Relaxed point defects in BeSiN2 (Pna21)

Each is one defect in a periodic cell, named by the atoms that it adds and removes. Nearby atoms may have rearranged, and its site needn't be the most stable one. Unless it was free, the lattice is the bulk crystal's, which may come from another functional.

One interstitial H atom (Be8HN16Si8, net moment 1 μB), relaxed in r2SCAN with the lattice free:
33
Lattice="-4.9835 0.0037 -4.6962 4.9846 -0.0005 -4.6974 0.0029 -5.7585 -4.6949" pbc="T T T"
N 0.453 -4.99 -12.326
Si -0.351 -3.544 -11.732
N -2.839 -4.998 -9.982
N 2.154 -5.016 -9.962
N -0.36 -3.518 -9.965
Be 0.46 -4.986 -9.369
Be -2.042 -3.543 -9.392
Be 2.966 -3.55 -9.36
Si 0.463 -2.094 -9.368
N 0.48 -4.963 -7.596
N -1.992 -3.568 -7.631
N 2.975 -3.566 -7.592
N 0.441 -2.121 -7.622
N -2.056 -0.65 -7.63
Be -2.86 -2.095 -7.052
Si -2.885 -4.96 -7.029
Si 2.124 -4.984 -7.036
Si -0.366 -3.546 -7.04
Be 2.133 -2.097 -7.037
Be -0.375 -0.668 -7.039
H -3.613 -3.459 -6.338
N -0.349 -3.524 -5.289
N 2.108 -2.086 -5.255
N -0.384 -0.675 -5.257
N 4.601 -0.691 -5.255
N -2.869 -2.069 -5.224
Be 0.456 -4.987 -4.698
Si 0.46 -2.097 -4.705
Si 2.961 -0.677 -4.686
Si -2.022 -0.646 -4.676
N 0.411 -2.099 -2.961
N -2.06 -0.628 -2.926
Be -0.379 -0.66 -2.342
